Relaxed surfaces of Ac2Sr29O32 (C2/m)

Miller indices refer to the conventional cell with roughly a = 14.6 Å, b = 14.6 Å, c = 11.0 Å, beta = 109.5°. A slab's termination, or an adsorbate's site, needn't be the most stable one. Unless it was free, the lattice is the bulk crystal's, which may come from another functional.

A (001) slab (2 Ac, 32 O and 29 Sr atoms), relaxed in r2SCAN with the first 32 atoms held:
63
Lattice="10.3632 0 0 0.0016 10.3632 0 0 0 23.6385" pbc="T T F"
O 7.781 7.78 10.434
O 5.183 0.001 10.485
Sr 7.881 0.009 10.477
Sr 10.362 2.489 10.496
O 2.586 2.586 10.504
Sr 5.186 2.605 10.527
O 7.78 2.585 10.489
O 0.002 5.183 10.485
Sr 2.605 5.186 10.527
O 5.183 5.182 10.496
Sr 7.76 5.174 10.51
O 2.586 7.78 10.489
Sr 5.175 7.759 10.51
Sr 0.01 7.881 10.477
Sr 2.49 10.361 10.496
O 0.002 0.002 10.772
Sr 7.786 7.785 13.001
O 2.61 0.006 13.114
O 7.756 0.019 13.086
O 0.006 2.61 13.114
Sr 2.582 2.582 13.072
O 5.178 2.596 13.086
Sr 7.784 2.581 13.1
O 2.597 5.178 13.086
Sr 5.193 5.192 13.101
O 7.769 5.165 13.058
Sr 10.355 5.193 13.072
O 0.02 7.756 13.086
Sr 2.583 7.783 13.1
O 5.166 7.769 13.058
Sr 5.194 10.354 13.072
Sr 10.354 10.353 13.172
Ac 5.18 0.004 7.894
Ac 0.005 5.18 7.894
Sr 2.478 2.478 7.995
Sr 7.888 2.482 7.979
O 5.179 2.562 8.013
O 2.562 5.178 8.013
Sr 5.18 5.179 7.969
O 7.806 5.172 7.999
O 5.173 7.805 7.999
Sr 2.483 7.887 7.979
Sr 7.889 7.888 7.961
O 2.83 0.001 8.077
O 7.533 0.004 8.061
O 0.002 2.83 8.077
O 0.005 7.533 8.061
O 7.772 7.771 15.507
Sr 2.6 0.005 15.636
Sr 0.005 2.6 15.636
O 2.597 2.597 15.567
Sr 5.179 2.59 15.611
O 7.771 2.597 15.565
Sr 2.591 5.178 15.611
O 5.19 5.189 15.56
Sr 7.776 5.187 15.601
O 10.36 5.189 15.564
O 2.598 7.77 15.565
Sr 5.189 7.775 15.601
Sr 10.36 7.764 15.627
O 5.191 10.359 15.564
Sr 7.765 10.359 15.627
O 10.362 10.36 15.651

A (001) slab (2 Ac, 32 O and 29 Sr atoms), relaxed in r2SCAN with the first 31 atoms held:
63
Lattice="10.3632 0 0 0.0016 10.3632 0 0 0 23.9186" pbc="T T F"
O 10.363 10.362 10.3
Sr 7.759 5.177 10.545
Sr 5.179 7.759 10.545
Sr 7.875 0.002 10.576
Sr 10.355 2.483 10.595
O 2.584 2.583 10.638
Sr 5.19 2.604 10.562
O 7.778 2.584 10.583
Sr 2.605 5.189 10.562
O 5.182 5.181 10.576
O 10.363 5.18 10.587
O 2.585 7.778 10.583
O 7.779 7.777 10.568
Sr 0.003 7.875 10.576
Sr 2.484 10.355 10.595
O 5.182 10.362 10.587
O 7.589 0.004 13.147
O 7.785 5.177 13.149
O 0.005 7.589 13.147
O 5.178 7.784 13.149
Sr 7.855 7.854 13.146
Ac 5.182 0 13.159
Sr 2.509 2.509 13.172
Sr 7.852 2.512 13.159
O 5.187 2.579 13.17
O 10.36 2.775 13.171
Ac 0.001 5.182 13.159
O 2.58 5.186 13.17
Sr 5.182 5.182 13.159
Sr 2.513 7.852 13.159
O 2.776 10.36 13.171
Sr 0.001 0.001 7.923
Sr 7.781 2.581 8.04
Sr 5.18 5.179 8.014
Sr 2.582 7.781 8.04
Sr 7.782 7.78 8.036
O 2.61 0.002 8.088
Sr 5.179 0.002 8.056
O 7.75 0.002 8.073
O 0.002 2.61 8.088
Sr 2.58 2.58 8.068
O 5.177 2.6 8.104
Sr 0.003 5.179 8.056
O 2.6 5.177 8.104
O 7.762 5.177 8.09
O 0.003 7.75 8.073
O 5.178 7.761 8.09
O 2.595 2.595 15.644
O 7.774 2.594 15.63
O 10.363 5.189 15.648
O 2.595 7.773 15.63
O 7.773 7.772 15.615
O 5.19 10.362 15.648
Sr 2.478 -0.001 15.702
Sr 7.888 0 15.689
Sr -0.001 2.478 15.702
Sr 5.184 2.601 15.724
Sr 2.602 5.184 15.724
O 5.186 5.185 15.652
Sr 7.763 5.183 15.715
Sr 5.184 7.762 15.715
Sr 0.001 7.888 15.689
O 0 0 16.028

A (110) slab (4 Ac, 64 O and 58 Sr atoms), relaxed in r2SCAN with the first 71 atoms held:
126
Lattice="10.3632 0 0 -2.5894 10.6659 0 0 0 35.2818" pbc="T T F"
O 7.783 1.249 12.294
Ac -0.001 1.258 12.301
O 2.578 1.267 12.308
Sr 5.181 1.258 12.301
O 0 3.753 12.927
Sr 2.604 3.793 12.94
O 5.181 3.764 12.929
Sr 7.758 3.779 12.925
O 7.768 6.253 13.534
Sr -0.01 6.26 13.564
O 2.596 6.277 13.553
Sr 5.192 6.288 13.571
O -0.006 8.795 14.195
Sr 2.588 8.762 14.167
O 5.188 8.78 14.19
Sr 7.775 8.764 14.287
O 0.003 0.661 14.633
O 5.177 0.616 14.824
Sr 2.511 0.61 14.892
Sr 7.854 0.597 14.891
O 2.585 3.126 15.447
O 7.78 3.073 15.434
Sr 5.174 3.152 15.432
Sr 0.008 3.09 15.542
O 5.164 5.621 16.06
Sr 7.784 5.561 16.062
O 0.018 5.652 16.054
Sr 2.581 5.659 16.084
O 7.772 7.892 16.632
Sr -0.107 8.18 16.697
O 2.591 8.171 16.702
Sr 5.285 8.159 16.703
O 2.775 0.013 17.327
Ac 5.182 0 17.328
O 4.999 10.653 17.329
Sr 2.489 2.507 17.953
O 5.183 2.495 17.953
Sr 7.881 2.485 17.959
O 0.002 2.774 18.024
O 2.61 5.045 18.596
Sr 5.193 5.007 18.572
O 7.756 5.014 18.602
Sr -0.011 5.104 18.594
Sr 7.766 7.576 19.114
Sr 2.6 7.514 19.224
O 5.189 7.54 19.209
O -0.006 7.593 19.222
O 2.597 10.05 19.832
Sr -0.08 10.069 19.765
Sr 5.263 10.056 19.764
O 7.771 10.004 20.023
Sr -0.002 1.902 20.369
O 2.586 1.886 20.465
Sr 5.186 1.904 20.489
O 7.78 1.871 20.461
O 0.006 4.413 21.122
Sr 2.582 4.378 21.085
O 5.178 4.388 21.102
Sr 7.784 4.406 21.091
Sr 0.016 6.887 21.731
O 2.592 6.902 21.727
Sr 5.17 6.873 21.716
O 7.773 6.913 21.729
O 5.196 9.399 22.348
O -0.01 9.417 22.362
Sr 2.593 9.408 22.355
Ac 7.775 9.408 22.355
O 0.002 1.237 22.98
O 5.183 1.248 22.982
Sr 2.605 1.277 22.993
Sr 7.76 1.264 22.978
Sr 2.6 5.31 7.918
Sr 7.762 5.316 7.923
O 0.001 5.333 8.012
O 5.184 5.323 8.032
Sr 0.003 7.637 8.614
Sr 5.178 7.632 8.624
O 2.592 7.57 8.658
O 7.772 7.58 8.654
Sr 2.591 10.03 9.225
Sr 7.773 10.032 9.167
O -0.003 10.074 9.301
O 5.185 10.073 9.297
Sr 2.642 1.809 9.809
Sr 7.719 1.805 9.801
O -0.001 1.791 9.886
O 5.181 1.785 9.904
Sr -0.003 4.371 10.221
O 2.588 4.361 10.216
O 7.774 4.362 10.218
Sr 5.183 4.35 10.269
O 0 6.92 11.036
O 5.182 6.927 11.042
Sr 2.592 6.875 11.077
Sr 7.771 6.9 11.088
O 2.589 9.395 11.64
O 7.774 9.44 11.628
Sr 0.024 9.371 11.727
Sr 5.157 9.373 11.725
O 7.77 3.73 23.539
Sr -0.013 3.776 23.609
O 2.596 3.786 23.597
Sr 5.199 3.804 23.619
O -0.011 6.261 24.208
O 5.197 6.257 24.203
Sr 2.59 6.283 24.269
Sr 7.777 6.302 24.314
O 7.785 8.904 24.713
Sr -0.063 8.82 25.105
O 2.584 8.78 25.117
Sr 5.252 8.812 25.099
O 7.769 0.643 25.338
O 2.593 0.719 25.369
Sr 5.164 0.687 25.433
Sr 0.022 0.659 25.53
Sr 7.776 3.019 26.039
O 0.026 3.084 25.988
O 5.158 3.086 25.986
Sr 2.591 3.154 26.077
O 7.774 5.317 26.484
Sr -0.196 5.553 26.731
O 2.592 5.611 26.7
Sr 5.382 5.552 26.737
O 0.345 7.802 27.197
O 4.838 7.798 27.198
Ac 2.592 7.848 27.525

A (11-1) slab (4 Ac, 64 O and 58 Sr atoms), relaxed in r2SCAN with the first 67 atoms held:
126
Lattice="10.3632 0 0 -2.5878 12.942 0 0 0 33.4096" pbc="T T F"
Ac 0.001 3.113 12.562
O 2.58 3.124 12.56
Sr 5.182 3.113 12.562
O 7.785 3.101 12.565
O 2.586 6.732 13.092
Sr 5.175 6.737 13.062
O 7.781 6.689 13.125
Sr 0.01 6.784 13.18
Sr -0.009 10.423 13.537
Sr 5.194 10.344 13.598
O 2.611 10.387 13.585
O 7.757 10.372 13.612
Sr 2.605 1.041 14.128
O 5.182 1.047 14.114
Sr 7.759 1.02 14.129
O 0 1.055 14.106
O 0.005 4.549 14.494
O 5.178 4.668 14.649
Sr 2.513 4.716 14.697
Sr 7.855 4.708 14.707
O 0.003 8.512 14.988
Sr 2.49 8.29 15.151
O 5.185 8.282 15.16
Sr 7.882 8.28 15.171
Sr 2.584 11.9 15.67
O 5.18 11.921 15.673
Sr 7.785 11.923 15.652
O 0.008 11.951 15.667
O 2.585 2.613 16.185
Sr 5.179 2.57 16.193
O 7.779 2.6 16.194
Sr 0.003 2.665 16.267
O 2.776 6.233 16.694
Ac 5.183 6.225 16.705
O 7.59 6.217 16.715
Sr 0 9.786 17.142
O 7.782 9.837 17.224
O 2.588 9.85 17.215
Sr 5.188 9.88 17.217
O -0.004 0.499 17.743
O 5.187 0.529 17.737
Sr 7.783 0.55 17.74
Sr 2.581 0.527 17.757
Sr 2.484 4.17 18.238
O 5.182 4.168 18.249
Sr 7.876 4.161 18.258
O 0 3.938 18.421
Sr 2.511 7.743 18.703
Sr 7.854 7.734 18.713
O 5.188 7.783 18.76
O -0.002 7.902 18.916
O 0.003 11.395 19.303
Sr 2.607 11.43 19.28
O 5.185 11.403 19.296
Sr 7.761 11.41 19.281
O 2.609 2.078 19.798
Sr 5.172 2.106 19.811
O 7.755 2.063 19.825
Sr 0.012 2.027 19.872
Sr -0.007 5.666 20.23
Sr 5.191 5.713 20.347
O 7.78 5.718 20.318
O 2.585 5.761 20.285
Ac 0.002 9.338 20.847
O 2.581 9.349 20.845
Sr 5.184 9.338 20.847
O 7.787 9.327 20.85
O 0.003 9.149 8.148
Sr 2.589 9.161 8.091
O 5.187 9.159 8.145
Sr 7.777 9.16 8.1
Sr 0.001 7.182 9.546
Sr 5.184 7.18 9.504
O 2.596 7.249 9.574
O 7.772 7.244 9.586
Sr 0.008 10.708 9.946
O 2.592 10.645 9.976
O 7.776 10.634 9.991
Sr 5.177 10.697 9.966
Sr 2.683 1.548 10.602
Sr 7.689 1.532 10.611
O -0.025 1.537 10.694
O 5.18 1.533 10.707
Sr 2.623 5.319 11.105
O 5.183 5.282 11.125
Sr 7.743 5.308 11.116
O 0.003 5.272 11.172
O -0.001 8.796 11.498
O 5.187 8.786 11.518
Sr 2.585 8.805 11.612
Sr 7.782 8.786 11.623
Sr 7.768 12.37 11.888
O 0.003 12.5 11.854
O 5.181 12.471 11.883
Sr 2.599 12.387 11.951
O 5.178 0.024 21.3
O 7.779 12.914 21.332
Sr 7.765 0.038 21.41
Sr 2.599 0.15 21.494
O -0.027 3.688 21.835
Sr 2.583 3.671 21.819
O 5.209 3.702 21.818
Sr 7.78 3.58 21.876
O 0 7.199 22.208
O 5.187 7.217 22.228
Sr 2.624 7.186 22.316
Sr 7.745 7.157 22.318
O 0.007 10.964 22.586
O 5.172 11.042 22.931
Sr 7.923 11.042 22.936
Sr 2.45 11.06 22.921
O 2.591 1.888 23.413
Sr 5.093 1.614 23.636
Sr 0.092 1.597 23.653
O 7.776 1.568 23.66
Sr 0.011 5.247 23.817
O 2.601 5.23 23.798
O 7.769 5.183 23.792
Sr 5.173 5.249 23.852
O 7.423 12.448 24.683
O 2.937 12.466 24.667
Ac 5.178 12.296 24.995
Sr 2.585 3.33 25.348
O -0.014 3.393 25.284
O 5.213 3.391 25.288
Sr 7.779 3.38 25.379
